Relaxed structures from a DFT study of interstitial Al in Bi3SbTe6 (R-3m)

They can include metastable forms and reference structures, such as a clean host or a free molecule. Learned potentials proposed many of the starting structures, and made any amorphous part.

A periodic cell (1 Al, 36 Bi, 12 Sb and 72 Te atoms, charge +3), relaxed in r2SCAN+rVV10:
121
Lattice="-4.3691 -12.6126 10.4233 -13.1074 2.5225 10.4233 -13.1074 -2.5225 -10.4233" pbc="T T T"
Te -15.376 -3.805 -6.682
Te -13.106 -2.529 -3.86
Te -15.358 -6.285 -3.765
Te -17.491 -2.605 -3.772
Te -8.706 -2.548 -3.779
Sb -8.662 -5 -2.231
Sb -17.493 -5.069 -2.064
Bi -13.112 -5.054 -2.123
Bi -19.696 -1.283 -2.104
Bi -15.291 -1.275 -2.107
Bi -10.959 -1.243 -2.116
Bi -15.317 -8.846 -2.041
Bi -6.67 -1.136 -1.861
Te -19.689 -3.805 -0.054
Te -15.27 -3.8 -0.065
Te -15.288 -11.351 -0.02
Te -17.482 -7.572 -0.03
Te -13.088 -7.559 -0.043
Te -8.736 -7.556 0.007
Te -24.045 -3.791 0.024
Te -10.909 -3.789 0.006
Te -6.577 -3.798 -0.002
Sb -22.048 -2.647 1.772
Sb -12.912 -2.636 1.754
Bi -17.485 -2.614 1.851
Bi -21.845 -10.099 2.02
Sb -17.469 -10.078 1.973
Bi -13.11 -10.068 1.986
Bi -24.068 -6.371 2.045
Bi -19.671 -6.326 2.002
Bi -15.297 -6.321 1.985
Sb -4.366 -2.516 2.001
Bi -19.656 -13.84 2.054
Bi -15.247 -13.833 2.069
Bi -10.927 -6.308 2.066
Bi -6.534 -6.259 2.082
Bi -26.257 -2.53 2.088
Bi -8.691 -2.525 2.085
Te -13.06 -12.589 3.75
Te -17.462 -12.522 3.726
Te -24.106 -8.901 3.727
Te -19.595 -8.865 3.706
Te -15.343 -8.856 3.7
Te -10.838 -8.871 3.675
Te -6.65 -8.859 3.692
Te -21.875 -4.977 3.659
Te -17.473 -5.041 3.718
Te -13.109 -4.95 3.666
Te -4.354 -4.964 3.746
Te -23.964 -1.315 3.684
Te -15.319 -1.254 3.668
Te -10.998 -1.332 3.691
Te -6.474 -1.286 3.746
Te -19.637 -1.249 3.661
Te -21.844 -12.602 3.793
Te -26.226 -5.065 3.803
Te -8.739 -5.044 3.816
Al -17.481 -0.006 4.467
Te -24.109 -11.324 6.647
Te -19.601 -11.318 6.636
Te -15.34 -11.312 6.648
Te -21.852 -7.567 6.558
Te -17.47 -7.637 6.644
Te -13.118 -7.577 6.614
Te -4.382 -7.569 6.605
Te -23.959 -3.744 6.607
Te -19.669 -3.747 6.641
Te -8.761 -0.024 6.573
Te -10.874 -11.319 6.714
Te -6.618 -11.323 6.716
Te -8.753 -7.654 6.689
Te -26.23 -7.639 6.657
Te -15.268 -3.775 6.694
Te -11.018 -3.781 6.662
Te -6.512 -3.77 6.662
Te -13.137 -0.077 6.694
Te -17.48 -0.006 7.04
Bi -21.857 -10.089 8.316
Bi -19.672 -6.359 8.304
Bi -24.042 -6.309 8.3
Sb -13.188 -2.59 8.333
Bi -8.763 -2.555 8.315
Bi -10.92 1.252 8.311
Sb -26.235 -10.095 8.365
Sb -17.482 -10.102 8.351
Bi -13.117 -10.056 8.394
Sb -8.743 -10.085 8.421
Bi -4.373 -10.051 8.376
Bi -15.277 -6.381 8.407
Bi -10.943 -6.338 8.39
Bi -6.558 -6.335 8.377
Bi -15.149 1.355 8.543
Bi -17.469 -2.683 8.582
Te -21.849 -12.613 10.343
Te -30.525 -12.591 10.447
Te -26.239 -12.62 10.379
Te -17.462 -12.616 10.364
Te -13.177 -12.593 10.449
Te -8.742 -12.604 10.442
Te -24.031 -8.802 10.359
Te -19.658 -8.815 10.364
Te -15.315 -8.845 10.414
Te -10.938 -8.835 10.422
Te -6.555 -8.831 10.413
Te -17.495 -5.12 10.448
Te -13.128 -5.059 10.416
Te -8.758 -5.05 10.399
Te -15.287 -1.282 10.438
Sb -21.836 -7.336 12.188
Bi -24.092 -11.31 12.272
Bi -19.631 -11.332 12.284
Sb -13.129 -7.587 12.411
Bi -15.335 -11.339 12.52
Bi -10.917 -11.329 12.48
Bi -17.483 -7.616 12.519
Bi -15.28 -3.799 12.476
Te -21.848 -10.119 14.1
Te -17.535 -10.126 14.224
Te -13.126 -10.022 14.165
Te -15.239 -6.364 14.165
Te -15.253 -8.799 17.084

A periodic cell (36 Bi, 12 Sb and 72 Te atoms), relaxed in r2SCAN+rVV10:
120
Lattice="-4.3691 -12.6126 10.4233 -13.1074 2.5225 10.4233 -13.1074 -2.5225 -10.4233" pbc="T T T"
Te -15.353 -3.819 -6.699
Te -13.106 -2.525 -3.788
Te -15.354 -6.275 -3.725
Te -17.481 -2.595 -3.721
Te -8.734 -2.597 -3.722
Bi -15.305 -8.836 -2.034
Sb -17.478 -5.051 -2
Bi -13.109 -5.037 -2.035
Sb -8.739 -5.047 -1.999
Bi -19.673 -1.268 -2.033
Bi -15.284 -1.271 -2.034
Bi -10.931 -1.27 -2.034
Bi -6.544 -1.269 -2.033
Te -15.292 -11.351 -0.001
Te -17.477 -7.569 0
Te -13.107 -7.568 0
Te -8.738 -7.567 0
Te -19.662 -3.784 -0.001
Te -15.292 -3.784 0
Te -10.923 -3.784 0
Te -6.554 -3.784 0
Te -21.846 -0.001 0
Te -17.476 0 0
Te -13.107 0 0
Te -8.739 0 0
Te -4.369 0.001 0
Te 0 0 0
Bi -19.673 -13.866 2.033
Bi -15.278 -13.866 2.032
Bi -21.845 -10.102 2.035
Sb -17.475 -10.086 2.003
Bi -13.107 -10.1 2.035
Bi -24.042 -6.299 2.033
Bi -19.647 -6.298 2.032
Bi -15.302 -6.299 2.033
Bi -10.915 -6.297 2.034
Bi -6.562 -6.296 2.034
Bi -26.214 -2.535 2.035
Sb -21.845 -2.519 2.003
Bi -17.476 -2.532 2.035
Sb -13.106 -2.521 1.999
Bi -8.737 -2.531 2.035
Sb -4.368 -2.516 2.001
Te -17.477 -12.544 3.718
Te -24.091 -8.864 3.724
Te -19.602 -8.863 3.724
Te -15.352 -8.861 3.727
Te -10.858 -8.865 3.722
Te -6.618 -8.862 3.722
Te -21.846 -4.977 3.718
Te -13.111 -4.971 3.722
Te -4.365 -4.972 3.721
Te -23.971 -1.296 3.724
Te -19.722 -1.294 3.726
Te -15.227 -1.297 3.722
Te -10.987 -1.296 3.721
Te -6.492 -1.293 3.725
Te -21.847 -12.613 3.795
Te -13.104 -12.612 3.791
Te -26.216 -5.046 3.795
Te -17.473 -5.044 3.79
Te -8.739 -5.042 3.788
Te -21.844 -7.571 6.635
Te -13.111 -7.569 6.633
Te -4.368 -7.567 6.628
Te -17.48 -0.001 6.633
Te -8.737 0.001 6.628
Te -24.092 -11.32 6.698
Te -19.597 -11.318 6.702
Te -15.357 -11.316 6.701
Te -10.862 -11.319 6.697
Te -6.612 -11.317 6.699
Te -26.219 -7.641 6.702
Te -17.473 -7.642 6.701
Te -8.738 -7.636 6.706
Te -23.966 -3.75 6.701
Te -15.232 -3.751 6.697
Te -19.725 -3.748 6.701
Te -10.982 -3.75 6.699
Te -6.493 -3.749 6.699
Te -13.107 -0.068 6.706
Sb -26.216 -10.096 8.423
Bi -21.847 -10.082 8.388
Sb -17.478 -10.092 8.425
Bi -13.108 -10.08 8.389
Sb -8.739 -10.094 8.42
Bi -4.37 -10.078 8.388
Bi -24.022 -6.316 8.389
Bi -19.669 -6.315 8.39
Bi -15.282 -6.314 8.391
Bi -10.937 -6.314 8.391
Bi -6.542 -6.314 8.39
Bi -17.477 -2.513 8.389
Sb -13.108 -2.527 8.42
Bi -8.739 -2.51 8.388
Bi -15.306 1.254 8.391
Bi -10.911 1.254 8.39
Te -24.03 -8.829 10.423
Te -19.661 -8.829 10.423
Te -15.292 -8.828 10.423
Te -10.922 -8.829 10.424
Te -6.554 -8.829 10.423
Te -17.477 -5.045 10.423
Te -13.107 -5.044 10.424
Te -8.738 -5.045 10.423
Te -15.291 -1.261 10.424
Te -10.923 -1.261 10.423
Sb -21.844 -7.566 12.422
Sb -13.106 -7.561 12.424
Bi -24.04 -11.344 12.456
Bi -19.653 -11.342 12.457
Bi -15.3 -11.341 12.458
Bi -10.91 -11.344 12.457
Bi -17.475 -7.576 12.458
Bi -15.279 -3.776 12.457
Te -21.85 -10.015 14.146
Te -13.103 -10.017 14.144
Te -15.23 -6.338 14.149
Te -17.478 -10.087 14.212
Te -15.231 -8.794 17.123

A periodic cell (1 Al, 36 Bi, 12 Sb and 72 Te atoms, charge +1), relaxed in r2SCAN+rVV10:
121
Lattice="-4.3691 -12.6126 10.4233 -13.1074 2.5225 10.4233 -13.1074 -2.5225 -10.4233" pbc="T T T"
Te -15.375 -3.874 -6.713
Te -15.317 -6.271 -3.72
Te -10.874 -6.283 -3.681
Te -17.46 -2.588 -3.722
Te -13.105 -2.605 -3.703
Te -8.746 -2.611 -3.718
Bi -15.274 -8.821 -2.062
Sb -17.464 -4.985 -2.092
Sb -8.745 -5.056 -1.996
Bi -19.68 -1.277 -1.99
Bi -15.259 -1.268 -1.977
Bi -10.926 -1.284 -2.009
Bi -6.553 -1.306 -2.017
Bi -13.091 -5.053 -1.945
Te -8.734 -7.562 0.033
Te -21.804 -7.541 0.027
Te -19.631 -3.769 -0.018
Te -15.296 -3.772 0.021
Te -10.912 -3.785 0.034
Te -6.564 -3.794 -0.001
Te -17.471 0.001 0.015
Te -8.734 -0.003 0.01
Te -4.386 -0.012 -0.014
Te -19.592 -11.313 0.078
Te -15.347 -11.318 0.088
Te -17.466 -7.635 0.094
Te -13.129 -7.582 0.075
Al -17.469 -10.09 1.095
Bi -19.685 -13.95 2.028
Bi -15.265 -13.945 2.05
Bi -21.903 -10.068 2.044
Bi -24.042 -6.287 2.027
Bi -26.214 -2.555 2.017
Sb -21.822 -2.512 1.991
Sb -13.092 -2.491 2.015
Sb -4.382 -2.542 1.987
Bi -13.036 -10.082 2.077
Bi -10.895 -6.287 2.055
Bi -6.551 -6.299 2.056
Bi -19.686 -6.239 2.065
Bi -15.248 -6.244 2.084
Bi -17.467 -2.532 2.066
Bi -8.724 -2.524 2.054
Te -24.142 -8.86 3.718
Te -10.788 -8.872 3.742
Te -6.597 -8.865 3.741
Te -4.36 -4.971 3.738
Te -21.866 -4.918 3.726
Te -13.074 -4.911 3.749
Te -23.94 -1.352 3.716
Te -19.724 -1.298 3.744
Te -15.221 -1.284 3.746
Te -10.968 -1.282 3.743
Te -6.477 -1.297 3.734
Te -21.828 -12.609 3.786
Te -13.11 -12.631 3.813
Sb -17.483 -10.101 3.772
Te -26.209 -5.042 3.792
Te -17.474 -5.027 3.831
Te -8.718 -5.034 3.811
Te -17.474 -13.064 3.887
Te -20.026 -8.596 3.908
Te -14.932 -8.62 3.931
Te -4.358 -7.563 6.624
Te -17.485 -0.012 6.632
Te -8.726 0.001 6.635
Te -24.077 -11.311 6.699
Te -19.607 -11.324 6.725
Te -15.339 -11.327 6.718
Te -10.868 -11.324 6.693
Te -6.608 -11.33 6.679
Te -26.196 -7.612 6.703
Te -17.478 -7.623 6.715
Te -8.739 -7.623 6.7
Te -21.913 -7.529 6.722
Te -13.039 -7.527 6.713
Te -19.733 -3.754 6.704
Te -15.23 -3.748 6.699
Te -10.974 -3.748 6.716
Te -6.491 -3.745 6.677
Te -13.104 -0.074 6.7
Sb -26.158 -10.119 8.327
Sb -8.794 -10.131 8.326
Bi -4.362 -10.108 8.342
Bi -6.553 -6.293 8.349
Bi -21.831 -10.068 8.445
Sb -17.475 -10.092 8.429
Bi -13.116 -10.068 8.428
Bi -19.679 -6.304 8.414
Bi -15.277 -6.3 8.406
Bi -17.484 -2.524 8.387
Sb -13.108 -2.524 8.416
Bi -8.734 -2.5 8.397
Bi -15.309 1.231 8.395
Bi -10.906 1.242 8.391
Bi -24.028 -6.296 8.479
Bi -10.913 -6.288 8.456
Te -26.195 -12.601 10.397
Te -17.466 -12.597 10.422
Te -24.023 -8.847 10.443
Te -19.638 -8.835 10.421
Te -15.3 -8.834 10.416
Te -10.919 -8.84 10.428
Te -17.473 -5.045 10.434
Te -13.102 -5.035 10.437
Te -15.293 -1.265 10.422
Te -10.912 -1.259 10.414
Te -13.102 2.517 10.408
Sb -21.813 -7.576 12.428
Sb -13.124 -7.568 12.414
Bi -24.037 -11.348 12.481
Bi -19.644 -11.347 12.468
Bi -15.287 -11.339 12.47
Bi -10.903 -11.346 12.462
Bi -17.467 -7.574 12.474
Bi -15.283 -3.776 12.467
Te -17.467 -10.088 14.223
Te -21.833 -10.024 14.16
Te -13.099 -10.013 14.153
Te -15.225 -6.338 14.158
Te -15.229 -8.802 17.095

A periodic cell (1 Al, 18 Bi, 6 Sb and 36 Te atoms, charge +3), relaxed in r2SCAN+rVV10:
61
Lattice="-4.3691 -2.5225 -10.4233 8.7383 5.045 -10.4233 0 -15.1351 0" pbc="T T T"
Bi 4.383 0.014 -18.874
Sb 4.279 -7.586 -18.827
Te 4.353 -10.019 -17.075
Te 2.214 -6.352 -17.071
Te 4.424 -2.528 -17.063
Te 2.164 1.197 -17.101
Al 6.517 -3.832 -15.642
Te 0.024 -5.022 -14.291
Te 4.371 2.481 -14.267
Te -0.031 -12.681 -14.216
Te 2.275 -8.811 -14.197
Te 4.43 -5.068 -14.15
Te 6.567 -1.34 -14.179
Te 2.096 -1.221 -14.171
Te 6.492 -8.842 -14.15
Bi -2.176 -3.759 -12.551
Sb -0.038 -15.085 -12.474
Bi 2.223 -11.399 -12.547
Bi -2.171 -11.309 -12.481
Bi 0.051 -7.53 -12.547
Bi 2.12 -3.733 -12.458
Bi 4.333 -0.011 -12.461
Bi 6.571 3.713 -12.5
Sb 4.383 -7.696 -12.385
Bi 6.527 -3.817 -12.236
Te 0.001 -10.104 -10.487
Te -2.199 -6.302 -10.504
Te -2.2 -13.859 -10.44
Te 4.365 -10.098 -10.448
Te 2.18 -6.314 -10.435
Te 6.558 -6.332 -10.365
Te -0.012 -2.54 -10.424
Te 4.358 -2.522 -10.392
Te 2.183 1.249 -10.435
Te 6.563 1.22 -10.438
Bi -2.158 -8.822 -8.639
Bi -2.218 -16.344 -8.376
Bi 0.047 -12.634 -8.449
Bi 2.233 -8.879 -8.403
Sb -0.031 -4.952 -8.448
Bi 6.536 -1.314 -8.385
Sb 4.395 2.453 -8.374
Bi 6.531 -8.872 -8.325
Bi 4.308 -5.097 -8.335
Bi 2.133 -1.242 -8.33
Te 2.258 -11.408 -6.707
Te -2.199 -11.304 -6.71
Te -0.085 -7.565 -6.704
Te -2.142 -3.789 -6.713
Te 2.088 -3.821 -6.663
Te -0.012 -15.112 -6.623
Te 4.338 -7.602 -6.584
Te 4.388 0.045 -6.647
Te 2.199 -13.829 -3.766
Te -0.066 -10.105 -3.814
Te 2.148 -6.275 -3.802
Te 0.001 -2.612 -3.802
Bi -0.027 -12.648 -2.011
Sb 0.079 -5.037 -2.038
Te -0.004 -7.573 -0.013
Te -0.007 -0.012 -0.016

A periodic cell (1 Al, 18 Bi, 6 Sb and 36 Te atoms, charge +1), relaxed in r2SCAN+rVV10:
61
Lattice="-4.3691 -2.5225 -10.4233 8.7383 5.045 -10.4233 0 -15.1351 0" pbc="T T T"
Sb 4.338 -7.573 -18.819
Bi 4.356 -0.047 -18.791
Te 2.11 -13.913 -17.134
Te 4.345 -10.043 -17.097
Te 2.198 -6.333 -17.102
Te 4.359 -2.538 -17.018
Te 4.365 -12.587 -14.322
Te 0.008 -5.043 -14.324
Te 2.117 -1.176 -14.273
Te 2.241 -8.788 -14.244
Te 6.517 -8.791 -14.237
Te 4.376 -5.078 -14.238
Te 6.614 -1.212 -14.204
Te -0.15 -12.675 -14.092
Bi -2.149 -3.801 -12.552
Bi 2.183 -3.727 -12.587
Bi 4.366 0.057 -12.556
Bi 6.595 3.77 -12.587
Bi 2.203 -11.33 -12.515
Bi 0.011 -7.549 -12.533
Sb 4.373 -7.543 -12.521
Bi 6.497 -3.739 -12.447
Sb 0.024 -0.069 -12.412
Bi -2.27 -11.392 -12.182
Te 4.422 -10.124 -10.56
Te 2.165 -6.23 -10.563
Te 2.165 -13.849 -10.457
Te -0.008 -10.084 -10.459
Te -2.179 -6.324 -10.458
Te 6.543 -6.301 -10.457
Te -0.007 -2.522 -10.453
Te 4.333 -2.475 -10.46
Te 6.549 1.264 -10.46
Te -2.188 -13.945 -10.352
Te 8.668 -2.478 -10.356
Bi 2.253 -8.778 -8.734
Bi 6.596 -8.861 -8.458
Sb -0.047 -4.98 -8.488
Bi 4.346 -4.975 -8.468
Sb 4.406 2.466 -8.505
Bi -0.037 -12.624 -8.401
Bi -2.216 -8.836 -8.392
Bi 2.129 -1.235 -8.36
Bi -2.203 -1.31 -8.327
Bi 6.494 -1.234 -8.327
Te 2.306 -11.25 -6.823
Te 4.353 -7.567 -6.775
Te 0.139 -7.51 -6.817
Te -2.259 -11.386 -6.678
Te 2.104 -3.817 -6.709
Te -0.025 -15.121 -6.598
Te -2.137 -3.863 -6.64
Te 4.317 0.101 -6.641
Al 2.197 -8.852 -5.244
Te 0.029 -2.611 -3.851
Te 2.246 -13.834 -3.78
Te -0.003 -10.083 -3.721
Te 2.05 -6.409 -3.68
Bi -0.004 -12.668 -2.031
Sb -0.045 -4.98 -1.996
Te 0.018 -0.038 -0.032

A periodic cell (18 Bi, 6 Sb and 36 Te atoms), relaxed in HSE06:
60
Lattice="-4.3691 -2.5225 -10.4233 8.7383 5.045 -10.4233 0 -15.1351 0" pbc="T T T"
Sb 4.355 -7.576 -18.832
Bi 4.355 -0.02 -18.811
Te 4.369 -10.018 -17.125
Te 2.247 -6.343 -17.125
Te 4.361 -2.527 -17.063
Te 2.12 1.224 -17.126
Te 0.008 -5.041 -14.206
Te 4.376 2.527 -14.206
Te 0.001 -12.685 -14.145
Te 2.248 -8.792 -14.143
Te 6.492 -8.792 -14.145
Te 4.37 -5.117 -14.145
Te 2.122 -1.225 -14.145
Te 6.618 -1.224 -14.144
Bi -2.183 -11.35 -12.458
Bi 2.209 -11.349 -12.458
Bi 0.014 -7.547 -12.459
Bi -2.16 -3.782 -12.459
Bi 2.187 -3.783 -12.459
Bi 6.578 -3.782 -12.459
Bi 4.383 0.02 -12.459
Bi 6.555 3.785 -12.458
Sb 4.383 -7.559 -12.438
Sb 0.014 0.008 -12.438
Te -2.184 -13.874 -10.423
Te 0 -10.09 -10.423
Te 4.369 -10.09 -10.423
Te -2.185 -6.306 -10.423
Te 2.185 -6.306 -10.423
Te 6.554 -6.306 -10.423
Te 0 -2.523 -10.423
Te 4.369 -2.523 -10.424
Te 2.185 1.261 -10.423
Te 6.554 1.261 -10.423
Bi -0.014 -12.633 -8.388
Bi -2.209 -8.831 -8.387
Bi 2.183 -8.83 -8.388
Bi 6.529 -8.83 -8.388
Sb -0.014 -5.053 -8.409
Bi 4.355 -5.065 -8.388
Bi -2.186 -1.263 -8.388
Bi 2.16 -1.263 -8.388
Bi 6.552 -1.263 -8.388
Sb 4.355 2.515 -8.408
Te -2.248 -11.388 -6.703
Te 2.247 -11.388 -6.701
Te -0.001 -7.495 -6.701
Te -2.122 -3.82 -6.702
Te 2.121 -3.821 -6.703
Te 4.369 0.072 -6.702
Te 4.362 -7.572 -6.64
Te -0.007 -0.004 -6.64
Te 0.008 -10.086 -3.783
Te 2.122 -6.27 -3.722
Te 0 -2.595 -3.721
Te 2.249 1.298 -3.72
Bi 0.014 -12.592 -2.036
Sb 0.014 -5.037 -2.015
Te 0 -7.568 0
Te 0 0 0

A periodic cell (1 Al, 18 Bi, 6 Sb and 36 Te atoms, charge +3), relaxed in HSE06:
61
Lattice="-4.3691 -2.5225 -10.4233 8.7383 5.045 -10.4233 0 -15.1351 0" pbc="T T T"
Te 4.352 -5.051 -20.808
Sb 4.354 -7.354 -19.051
Bi 4.363 -0.077 -18.92
Te 4.377 -10.098 -17.128
Te 2.267 -6.322 -17.13
Te 2.218 1.279 -17.145
Te 4.328 -2.493 -17.043
Al 4.382 2.531 -16.377
Te 2.232 -8.815 -14.167
Te 6.533 -8.805 -14.164
Te 4.378 -5.111 -14.197
Te 0.007 -5.04 -14.249
Te 6.588 -1.225 -14.166
Te -0.014 -12.662 -14.143
Te 2.136 -1.247 -14.143
Te 4.351 2.51 -13.808
Sb 4.44 -7.589 -12.576
Sb -0.045 -0.026 -12.565
Bi -2.213 -11.327 -12.506
Bi 0.012 -7.539 -12.512
Bi -2.109 -3.794 -12.465
Bi 2.191 -3.818 -12.506
Bi 6.585 -3.785 -12.511
Bi 2.023 -11.248 -12.333
Bi 4.377 -0.193 -12.333
Bi 6.689 3.863 -12.319
Te -4.323 -17.629 -10.418
Te -2.183 -13.843 -10.431
Te -0.066 -10.051 -10.4
Te 4.358 -10.089 -10.424
Te -2.169 -6.321 -10.449
Te 2.17 -6.318 -10.385
Te 6.548 -6.283 -10.448
Te 4.369 -2.601 -10.4
Te 0.024 -2.535 -10.431
Te 2.179 1.259 -10.354
Te 6.547 1.251 -10.425
Sb 0.176 -5.164 -8.628
Sb 4.161 2.403 -8.592
Bi -2.088 -16.338 -8.459
Bi 6.484 -8.795 -8.495
Bi -0.065 -12.594 -8.325
Bi 2.172 -8.88 -8.326
Bi -2.222 -8.773 -8.289
Bi 4.399 -5.103 -8.29
Bi 2.168 -1.325 -8.326
Bi 6.503 -1.247 -8.328
Te -2.292 -11.352 -6.706
Te 2.22 -11.428 -6.695
Te 0.027 -7.489 -6.706
Te 2.13 -3.877 -6.708
Te -2.188 -3.771 -6.705
Te 4.324 0.071 -6.696
Te 0.007 -15.128 -6.625
Te 4.374 -7.611 -6.621
Te 2.236 -13.842 -3.765
Te 0.009 -10.088 -3.826
Te 2.132 -6.267 -3.773
Te 0.008 -2.553 -3.74
Sb 0.017 -4.972 -2.153
Bi 0.03 -12.54 -2.04

A periodic cell (1 Al, 18 Bi, 6 Sb and 36 Te atoms, charge +2, net moment 1 μB), relaxed in HSE06:
61
Lattice="-4.3691 -2.5225 -10.4233 8.7383 5.045 -10.4233 0 -15.1351 0" pbc="T T T"
Bi 4.437 -0.073 -18.846
Sb 4.322 -7.561 -18.75
Te 2.088 1.204 -17.236
Te 4.335 -10.017 -17.085
Te 2.23 -6.324 -17.09
Te 4.375 -2.549 -17.07
Te 2.259 -8.794 -14.195
Te 6.509 -8.764 -14.188
Te 0.022 -5.064 -14.201
Te 4.364 -5.092 -14.185
Te 6.621 -1.213 -14.194
Te 4.404 2.542 -14.237
Te -0.052 -12.769 -14.062
Te 2.023 -1.226 -14.063
Bi 2.257 -11.335 -12.476
Bi 0.048 -7.584 -12.496
Sb 4.388 -7.523 -12.523
Bi 6.564 -3.734 -12.497
Bi 4.419 0.054 -12.476
Bi 6.589 3.803 -12.507
Bi -2.237 -11.32 -12.413
Bi -2.154 -3.878 -12.427
Bi 2.186 -3.844 -12.414
Sb -0.037 -0.02 -12.158
Te 4.372 -10.07 -10.489
Te 6.571 1.253 -10.489
Te -2.201 -13.864 -10.359
Te 0.015 -10.115 -10.425
Te -2.172 -6.326 -10.424
Te 2.185 -6.305 -10.425
Te 6.542 -6.285 -10.425
Te -0.001 -2.541 -10.36
Te 4.355 -2.496 -10.424
Te 2.185 1.262 -10.425
Sb 4.407 2.543 -8.691
Bi -0.049 -12.666 -8.373
Bi -2.194 -8.877 -8.353
Bi 2.184 -8.767 -8.436
Bi 6.524 -8.734 -8.422
Bi 4.323 -5.027 -8.353
Bi 2.114 -1.277 -8.373
Bi 6.607 -1.291 -8.435
Sb -0.018 -5.089 -8.326
Bi -2.219 -1.28 -8.342
Te 2.347 -11.386 -6.787
Te 4.422 0.158 -6.786
Te -2.25 -11.398 -6.655
Te 0.007 -7.52 -6.665
Te -2.139 -3.848 -6.661
Te 2.112 -3.818 -6.654
Te 4.348 -7.546 -6.648
Te -0.034 -0.018 -6.613
Al 4.37 -12.61 -5.214
Te -0.005 -10.062 -3.779
Te 2.14 -6.287 -3.759
Te 0.035 -2.594 -3.764
Te 2.284 1.319 -3.614
Sb 0.048 -5.05 -2.099
Bi -0.066 -12.539 -2.003
Te 0.001 -7.567 -0.001
Te 0.001 0 -0.001

A periodic cell (1 Al, 18 Bi, 6 Sb and 36 Te atoms, charge +1), relaxed in HSE06:
61
Lattice="-4.3691 -2.5225 -10.4233 8.7383 5.045 -10.4233 0 -15.1351 0" pbc="T T T"
Te 4.377 -5.128 -20.809
Al 4.38 -7.58 -19.784
Bi 4.353 -0.044 -18.841
Te 2.107 1.162 -17.167
Sb 4.365 -7.559 -17.1
Te 4.364 -2.54 -17.109
Te 4.349 -10.5 -16.963
Te 1.8 -6.117 -16.974
Te 0.018 -12.67 -14.205
Te 2.226 -8.812 -14.177
Te 6.483 -8.822 -14.193
Te 4.34 -5.121 -14.194
Te -0.063 -5.015 -14.184
Te 2.127 -1.249 -14.18
Te 6.596 -1.248 -14.22
Te 4.384 2.439 -14.18
Sb 4.315 -7.602 -12.569
Sb 0.059 -0.023 -12.6
Bi 2.234 -11.401 -12.461
Bi -2.126 -11.333 -12.499
Bi -0.018 -7.516 -12.461
Bi 2.156 -3.801 -12.451
Bi 6.559 -3.783 -12.541
Bi 6.542 3.76 -12.456
Bi -2.167 -3.773 -12.434
Bi 4.404 -0.004 -12.443
Te 4.357 -10.098 -10.469
Te -2.212 -6.304 -10.49
Te 2.168 -6.331 -10.47
Te -0.001 -2.513 -10.477
Te 2.191 1.226 -10.492
Te 6.571 1.249 -10.482
Te -2.238 -13.848 -10.378
Te 0.044 -10.08 -10.437
Te 8.694 -10.082 -10.439
Te 6.626 -6.277 -10.391
Te 4.362 -2.576 -10.449
Sb -0.018 -5.053 -8.469
Sb 4.363 2.498 -8.47
Bi 0.073 -12.608 -8.406
Bi 6.512 -8.896 -8.385
Bi -2.134 -8.79 -8.407
Bi 2.203 -8.829 -8.407
Bi 4.293 -5.063 -8.403
Bi -2.192 -1.339 -8.39
Bi 2.145 -1.266 -8.42
Bi 6.495 -1.239 -8.41
Te 2.307 -11.401 -6.739
Te 0.024 -7.454 -6.743
Te -2.121 -3.872 -6.735
Te 2.07 -3.821 -6.75
Te -0.005 -0.012 -6.674
Te 4.342 0.085 -6.746
Te -1.787 -11.136 -6.577
Te 4.366 -7.573 -6.637
Te 0.074 -10.063 -3.772
Te 2.15 -6.281 -3.78
Te -0.009 -2.597 -3.763
Te 2.232 1.274 -3.792
Sb 0.012 -5.002 -2.174
Bi 0.019 -12.624 -2.118

A periodic cell (18 Bi, 6 Sb and 36 Te atoms), relaxed in DD-RSH-CAM:
60
Lattice="-4.3691 -2.5225 -10.4233 8.7383 5.045 -10.4233 0 -15.1351 0" pbc="T T T"
Sb 4.356 -7.575 -18.824
Bi 4.357 -0.017 -18.796
Te 4.372 -10.015 -17.098
Te 2.25 -6.342 -17.097
Te 2.12 1.225 -17.1
Te 4.363 -2.527 -17.035
Te -0.002 -12.687 -14.172
Te 2.248 -8.793 -14.169
Te 6.487 -8.793 -14.172
Te 4.367 -5.12 -14.173
Te 0.006 -5.041 -14.235
Te 2.118 -1.226 -14.173
Te 6.617 -1.225 -14.17
Te 4.375 2.526 -14.234
Bi -2.181 -11.349 -12.473
Bi 2.204 -11.35 -12.473
Bi 0.011 -7.551 -12.474
Bi -2.164 -3.783 -12.473
Bi 2.188 -3.782 -12.474
Bi 6.574 -3.782 -12.474
Bi 4.38 0.017 -12.473
Bi 6.556 3.786 -12.473
Sb 4.382 -7.559 -12.445
Sb 0.013 0.007 -12.446
Te -2.184 -13.874 -10.423
Te 0 -10.09 -10.423
Te 4.369 -10.09 -10.423
Te -2.185 -6.306 -10.423
Te 2.185 -6.306 -10.423
Te 6.554 -6.306 -10.423
Te 0.001 -2.523 -10.423
Te 4.37 -2.523 -10.424
Te 2.185 1.261 -10.423
Te 6.553 1.262 -10.423
Bi -0.011 -12.63 -8.373
Bi -2.205 -8.83 -8.373
Bi 2.181 -8.831 -8.373
Bi 6.533 -8.83 -8.373
Sb -0.013 -5.053 -8.401
Bi 4.358 -5.062 -8.373
Bi -2.187 -1.264 -8.373
Bi 2.165 -1.263 -8.374
Bi 6.55 -1.264 -8.374
Sb 4.356 2.515 -8.4
Te -2.248 -11.388 -6.677
Te 2.251 -11.387 -6.673
Te 0.002 -7.493 -6.674
Te -2.118 -3.819 -6.674
Te 2.121 -3.82 -6.677
Te 4.371 0.074 -6.675
Te 4.363 -7.571 -6.612
Te -0.005 -0.004 -6.612
Te 0.006 -10.086 -3.811
Te 2.119 -6.271 -3.749
Te -0.003 -2.598 -3.749
Te 2.249 1.297 -3.747
Bi 0.011 -12.596 -2.051
Sb 0.013 -5.038 -2.023
Te 0 -7.568 0
Te 0 0 0
